Relaxed structures: R-3 NiTiO3(0001) on F-43m AlSb(111)B

3 cells of NiTiO3(0001) on 4 of AlSb(111)B, with [1-100] along [10-1]; the film is strained by +0.3% and +0.3% in the plane and +0.1% along its normal. The learned potential PET-MAD placed the film on the substrate, for up to three pairs of terminations. DFT then relaxed up to 6 Å on each side of the interface, with the rest of the substrate held and the rest of the film rigid, and the same atoms of each slab alone.

The interface (28 Al, 24 Ni, 72 O, 28 Sb and 24 Ti atoms), relaxed in r2SCAN+rVV10:
176
Lattice="8.7189 0 0 4.3594 7.5508 0 0 0 56" pbc="T T F"
Sb 4.366 0.295 7.362
Al 8.725 2.696 7.404
Sb 2.45 3.615 7.361
Sb 6.287 3.62 7.362
Al 6.704 6.192 7.402
Al 10.739 6.187 7.409
Sb 4.363 7.543 7.495
Al 4.37 0.004 10.049
Al 2.187 3.78 10.047
Al 6.548 3.781 10.047
Al 0.009 0.005 10.203
Sb 2.207 1.273 11.012
Sb 6.532 1.274 11.011
Sb 4.367 5.019 11.011
Sb 8.728 5.04 10.989
Al 2.18 1.258 13.666
Al 6.539 1.258 13.666
Al 4.359 5.034 13.666
Al 8.719 5.034 13.666
Sb 4.359 2.517 14.556
Sb 8.719 2.517 14.556
Sb 6.539 6.292 14.556
Sb 10.899 6.292 14.556
Al 4.359 2.517 17.226
Al 8.719 2.517 17.226
Al 6.539 6.292 17.226
Al 10.899 6.292 17.226
Sb 0 0 18.115
Sb 4.359 0 18.115
Sb 2.18 3.775 18.115
Sb 6.539 3.775 18.115
Al 0 0 20.785
Al 4.359 0 20.785
Al 2.18 3.775 20.785
Al 6.539 3.775 20.785
Sb 2.18 1.258 21.675
Sb 6.539 1.258 21.675
Sb 4.359 5.034 21.675
Sb 8.719 5.034 21.675
Al 2.18 1.258 24.344
Al 6.539 1.258 24.344
Al 4.359 5.034 24.344
Al 8.719 5.034 24.344
Sb 4.356 2.497 25.27
Sb 8.738 2.525 25.27
Sb 6.524 6.305 25.268
Sb 10.899 6.292 25.25
Al 10.904 6.286 27.939
Al 4.303 2.401 27.973
Al 8.841 2.521 27.975
Al 6.476 6.402 27.972
Sb 6.537 3.78 28.613
Sb 8.625 0.056 28.981
Sb 2.281 3.821 28.98
Sb 8.72 7.434 28.979
Al 6.529 3.768 31.188
Ni 8.076 1.081 31.358
Ni 3.429 3.772 31.356
Ni 8.084 6.449 31.352
O 6.494 0.36 32.234
O 5.227 2.99 32.152
O 7.851 3.026 32.152
O 6.508 5.283 32.153
O 9.495 5.438 32.231
O 3.596 5.5 32.235
O 0.866 0.376 32.281
O 3.575 0.557 32.279
O 2.065 2.813 32.279
Ti 5.078 1.221 33.036
Ti 9.457 3.783 33.036
Ti 5.051 6.293 33.037
Ti 10.888 6.283 33.458
Ti 2.168 1.249 33.557
Ti 6.528 3.765 33.816
O 3.712 1.985 34.413
O 9.477 2.216 34.413
O 10.717 4.613 34.388
O 12.418 6.969 34.389
O 6.395 7.095 34.414
O 9.526 7.264 34.387
O 6.384 2.078 34.474
O 8.061 4.484 34.474
O 5.139 4.733 34.474
Ni 7.996 1.221 35.358
Ni 3.591 3.765 35.358
Ni 7.997 6.308 35.358
Ni 5.066 1.243 35.835
Ni 9.443 3.759 35.835
Ni 5.075 6.292 35.836
O 3.502 0.253 36.754
O 6.723 0.384 36.751
O 0.64 0.591 36.754
O 7.861 2.77 36.754
O 2.364 2.9 36.751
O 4.999 3.108 36.754
O 3.502 5.287 36.754
O 6.723 5.417 36.751
O 9.359 5.625 36.754
Ti 2.168 1.248 37.586
Ti 6.528 3.765 37.586
Ti 10.887 6.282 37.586
Ti 7.981 1.249 38.17
Ti 3.621 3.766 38.17
Ti 7.981 6.282 38.17
O 9.51 1.905 39.003
O 3.424 2.113 39.002
O 6.648 2.243 39.004
O 5.15 4.422 39.003
O 7.784 4.63 39.002
O 11.008 4.76 39.004
O 9.51 6.939 39.003
O 12.143 7.147 39.002
O 6.648 7.277 39.004
Ni 5.074 1.248 39.903
Ni 9.434 3.765 39.903
Ni 5.074 6.282 39.903
Ni 2.168 1.248 40.413
Ni 6.527 3.765 40.413
Ni 10.887 6.282 40.413
O 0.595 0.253 41.313
O 3.817 0.384 41.311
O 6.452 0.591 41.313
O 4.955 2.77 41.313
O 8.176 2.9 41.311
O 2.093 3.108 41.313
O 9.314 5.287 41.313
O 3.817 5.417 41.311
O 6.452 5.625 41.313
Ti 7.981 1.248 42.145
Ti 3.621 3.765 42.145
Ti 7.981 6.282 42.145
Ti 5.074 1.249 42.729
Ti 9.434 3.766 42.729
Ti 5.074 6.282 42.729
O 6.604 1.905 43.562
O 9.237 2.113 43.562
O 3.742 2.243 43.563
O 10.963 4.422 43.562
O 4.878 4.63 43.562
O 8.101 4.76 43.563
O 6.604 6.939 43.562
O 9.237 7.147 43.562
O 12.461 7.277 43.563
Ni 2.167 1.248 44.471
Ni 6.526 3.765 44.471
Ni 10.886 6.282 44.471
Ni 7.98 1.248 45.029
Ni 3.621 3.765 45.029
Ni 7.98 6.282 45.029
O 6.453 0.293 45.972
O 0.855 0.403 45.969
O 3.559 0.533 45.971
O 2.094 2.81 45.972
O 5.215 2.92 45.969
O 7.919 3.05 45.971
O 6.453 5.327 45.972
O 9.574 5.437 45.969
O 3.559 5.566 45.971
Ti 5.074 1.249 46.837
Ti 9.434 3.766 46.837
Ti 5.074 6.283 46.837
Ti 2.168 1.249 47.344
Ti 6.528 3.766 47.344
Ti 10.887 6.283 47.344
O 3.672 1.908 48.17
O 6.346 2.135 48.172
O 9.565 2.22 48.171
O 8.031 4.425 48.17
O 5.206 4.737 48.171
O 10.706 4.652 48.172
O 12.391 6.942 48.17
O 6.346 7.169 48.172
O 9.565 7.254 48.171
Ni 7.98 1.249 48.519
Ni 3.621 3.766 48.519
Ni 7.98 6.283 48.519

The strained slab of R-3 NiTiO3(0001) alone (24 Ni, 72 O and 24 Ti atoms), relaxed in r2SCAN+rVV10:
120
Lattice="8.7189 0 0 4.3594 7.5508 0 0 0 30.24" pbc="T T F"
Ni 7.98 1.246 6.736
Ni 3.621 3.763 6.736
Ni 7.98 6.28 6.736
O 6.455 0.305 7.189
O 0.839 0.396 7.189
O 3.568 0.521 7.188
O 2.096 2.822 7.189
O 5.198 2.913 7.189
O 7.928 3.038 7.188
O 6.455 5.339 7.189
O 9.558 5.43 7.189
O 3.568 5.555 7.188
Ti 5.074 1.246 7.999
Ti 9.433 3.763 7.999
Ti 5.074 6.28 7.999
Ti 2.167 1.246 8.516
Ti 6.527 3.763 8.516
Ti 10.886 6.28 8.516
O 3.692 1.961 9.373
O 6.385 2.086 9.373
O 9.505 2.208 9.373
O 8.051 4.478 9.373
O 10.744 4.603 9.373
O 5.146 4.725 9.373
O 12.411 6.995 9.373
O 6.385 7.12 9.373
O 9.505 7.242 9.373
Ni 7.98 1.246 10.318
Ni 3.621 3.763 10.318
Ni 7.98 6.28 10.318
Ni 5.074 1.246 10.786
Ni 9.433 3.763 10.786
Ni 5.074 6.28 10.786
O 3.501 0.25 11.717
O 6.723 0.381 11.714
O 0.639 0.588 11.717
O 7.86 2.767 11.717
O 2.363 2.898 11.714
O 4.999 3.105 11.717
O 3.501 5.284 11.717
O 6.723 5.415 11.714
O 9.358 5.622 11.717
Ti 2.168 1.246 12.549
Ti 6.527 3.763 12.549
Ti 10.887 6.28 12.549
Ti 7.98 1.246 13.132
Ti 3.621 3.763 13.132
Ti 7.98 6.28 13.132
O 9.509 1.903 13.966
O 3.424 2.11 13.965
O 6.648 2.241 13.967
O 5.15 4.42 13.966
O 7.783 4.627 13.965
O 11.007 4.758 13.967
O 9.509 6.936 13.966
O 12.143 7.144 13.965
O 6.648 7.275 13.967
Ni 5.073 1.246 14.865
Ni 9.433 3.763 14.865
Ni 5.074 6.279 14.865
Ni 2.167 1.246 15.376
Ni 6.527 3.763 15.376
Ni 10.886 6.28 15.376
O 0.595 0.25 16.276
O 3.816 0.381 16.274
O 6.452 0.588 16.276
O 4.954 2.767 16.276
O 8.176 2.898 16.274
O 2.092 3.105 16.276
O 9.314 5.284 16.276
O 3.816 5.415 16.274
O 6.452 5.622 16.276
Ti 7.98 1.246 17.108
Ti 3.621 3.763 17.108
Ti 7.98 6.28 17.108
Ti 5.074 1.246 17.692
Ti 9.433 3.763 17.692
Ti 5.074 6.28 17.692
O 6.603 1.903 18.525
O 9.236 2.11 18.525
O 3.741 2.241 18.526
O 10.962 4.42 18.525
O 4.877 4.627 18.525
O 8.101 4.758 18.526
O 6.603 6.937 18.525
O 9.236 7.144 18.525
O 12.46 7.275 18.526
Ni 2.166 1.245 19.434
Ni 6.526 3.762 19.434
Ni 10.885 6.279 19.434
Ni 7.98 1.245 19.992
Ni 3.62 3.762 19.992
Ni 7.98 6.279 19.992
O 6.453 0.291 20.934
O 0.855 0.4 20.932
O 3.559 0.53 20.934
O 2.093 2.808 20.934
O 5.214 2.917 20.932
O 7.918 3.047 20.934
O 6.453 5.324 20.934
O 9.573 5.434 20.932
O 3.559 5.564 20.934
Ti 5.074 1.247 21.8
Ti 9.433 3.764 21.8
Ti 5.074 6.281 21.8
Ti 2.168 1.247 22.307
Ti 6.527 3.764 22.307
Ti 10.887 6.281 22.307
O 3.671 1.906 23.133
O 6.346 2.132 23.135
O 9.565 2.218 23.134
O 8.031 4.423 23.133
O 10.705 4.649 23.135
O 5.205 4.735 23.134
O 12.39 6.94 23.133
O 6.346 7.166 23.135
O 9.565 7.252 23.134
Ni 7.98 1.246 23.482
Ni 3.62 3.764 23.482
Ni 7.98 6.28 23.482

The interface (28 Al, 24 Ni, 72 O, 28 Sb and 24 Ti atoms), relaxed in r2SCAN+rVV10:
176
Lattice="8.7189 0 0 4.3594 7.5508 0 0 0 57.6" pbc="T T F"
Sb 10.893 6.286 6.783
Al 10.906 4.044 8.478
Al 8.959 7.416 8.479
Al 12.836 7.406 8.468
Sb 2.177 1.254 9.003
Al 6.551 3.777 9.41
Sb 6.549 1.226 9.699
Sb 4.338 5.048 9.701
Sb 8.759 5.053 9.703
Al 2.179 1.258 11.968
Al 6.539 1.267 12.336
Al 4.367 5.029 12.338
Al 8.71 5.029 12.339
Sb 4.359 2.517 13.118
Sb 8.719 2.517 13.118
Sb 6.539 6.292 13.118
Sb 10.899 6.292 13.118
Al 4.359 2.517 15.788
Al 8.719 2.517 15.788
Al 6.539 6.292 15.788
Al 10.899 6.292 15.788
Sb 0 0 16.677
Sb 4.359 0 16.677
Sb 2.18 3.775 16.677
Sb 6.539 3.775 16.677
Al 0 0 19.347
Al 4.359 0 19.347
Al 2.18 3.775 19.347
Al 6.539 3.775 19.347
Sb 2.18 1.258 20.237
Sb 6.539 1.258 20.237
Sb 4.359 5.034 20.237
Sb 8.719 5.034 20.237
Al 2.18 1.258 22.907
Al 6.539 1.258 22.907
Al 4.359 5.034 22.907
Al 8.719 5.034 22.907
Sb 4.359 2.517 23.797
Sb 8.719 2.517 23.797
Sb 6.539 6.292 23.797
Sb 10.899 6.292 23.797
Al 4.378 2.486 26.484
Al 8.718 2.539 26.484
Al 6.508 6.272 26.483
Al 10.899 6.282 26.487
Sb 8.72 0.032 27.403
Sb 2.21 3.744 27.403
Sb 6.533 3.767 27.354
Sb 8.682 7.518 27.402
Al 6.529 3.753 30.014
Al 10.931 4.488 29.985
Al 9.315 7.133 29.984
Al 12.415 7.212 29.977
Sb 6.457 1.347 31.233
Sb 8.648 4.893 31.235
Sb 4.488 5.04 31.222
Ni 5.106 1.184 33.836
Ni 9.415 3.744 33.842
Ni 5.042 6.196 33.838
O 3.574 0.277 34.415
O 0.664 0.425 34.413
O 7.914 2.779 34.408
O 2.248 2.869 34.414
O 5.019 2.966 34.407
O 6.628 5.381 34.409
O 6.645 0.334 34.462
O 3.538 5.287 34.464
O 9.38 5.502 34.466
Ti 2.162 1.189 35.206
Ti 6.519 3.708 35.222
Ti 10.881 6.225 35.285
Ti 7.977 1.19 35.739
Ti 3.61 3.704 35.74
Ti 7.975 6.229 35.741
O 9.502 1.904 36.594
O 3.468 2.027 36.595
O 6.599 2.156 36.599
O 5.137 4.415 36.599
O 7.825 4.552 36.6
O 10.958 4.661 36.628
O 9.489 6.939 36.629
O 12.195 7.074 36.627
O 6.591 7.191 36.595
Ni 5.066 1.194 37.536
Ni 9.425 3.704 37.535
Ni 5.071 6.224 37.535
Ni 2.161 1.191 37.998
Ni 6.521 3.707 38.005
Ni 10.88 6.224 38.03
O 0.588 0.195 38.931
O 3.81 0.326 38.929
O 6.446 0.533 38.931
O 4.948 2.712 38.931
O 8.169 2.843 38.929
O 2.086 3.05 38.931
O 9.307 5.229 38.931
O 3.81 5.36 38.929
O 6.446 5.567 38.931
Ti 7.974 1.191 39.763
Ti 3.615 3.708 39.763
Ti 7.974 6.225 39.763
Ti 5.067 1.191 40.347
Ti 9.427 3.708 40.347
Ti 5.067 6.225 40.347
O 6.597 1.847 41.18
O 9.23 2.055 41.18
O 3.735 2.186 41.181
O 10.956 4.364 41.18
O 4.871 4.572 41.18
O 8.094 4.703 41.181
O 6.597 6.881 41.18
O 9.23 7.089 41.18
O 12.454 7.22 41.181
Ni 2.161 1.19 42.08
Ni 6.52 3.707 42.08
Ni 10.88 6.224 42.08
Ni 7.973 1.191 42.59
Ni 3.614 3.707 42.59
Ni 7.973 6.224 42.59
O 6.401 0.195 43.491
O 0.903 0.326 43.488
O 3.539 0.533 43.491
O 2.042 2.712 43.491
O 5.263 2.843 43.488
O 7.899 3.05 43.491
O 6.401 5.229 43.491
O 9.622 5.36 43.488
O 3.539 5.567 43.491
Ti 5.068 1.191 44.323
Ti 9.427 3.708 44.323
Ti 5.068 6.225 44.323
Ti 2.161 1.191 44.907
Ti 6.521 3.708 44.907
Ti 10.88 6.225 44.907
O 3.69 1.847 45.74
O 6.324 2.055 45.739
O 9.547 2.186 45.741
O 8.05 4.364 45.74
O 10.683 4.572 45.739
O 5.188 4.703 45.741
O 12.409 6.881 45.74
O 6.324 7.089 45.739
O 9.547 7.22 45.741
Ni 7.973 1.19 46.648
Ni 3.613 3.707 46.648
Ni 7.973 6.224 46.648
Ni 5.067 1.19 47.206
Ni 9.426 3.707 47.206
Ni 5.067 6.224 47.206
O 3.54 0.235 48.149
O 6.661 0.345 48.147
O 0.646 0.475 48.149
O 7.9 2.752 48.149
O 2.301 2.862 48.147
O 5.005 2.992 48.149
O 3.54 5.269 48.149
O 6.661 5.379 48.147
O 9.365 5.509 48.149
Ti 2.161 1.192 49.014
Ti 6.521 3.708 49.014
Ti 10.88 6.225 49.014
Ti 7.974 1.192 49.522
Ti 3.614 3.709 49.522
Ti 7.974 6.226 49.522
O 9.477 1.851 50.348
O 3.433 2.077 50.35
O 6.652 2.162 50.349
O 5.118 4.367 50.348
O 7.792 4.594 50.35
O 11.011 4.679 50.349
O 9.477 6.884 50.348
O 12.152 7.111 50.35
O 6.652 7.196 50.349
Ni 5.067 1.191 50.697
Ni 9.426 3.708 50.697
Ni 5.067 6.225 50.697
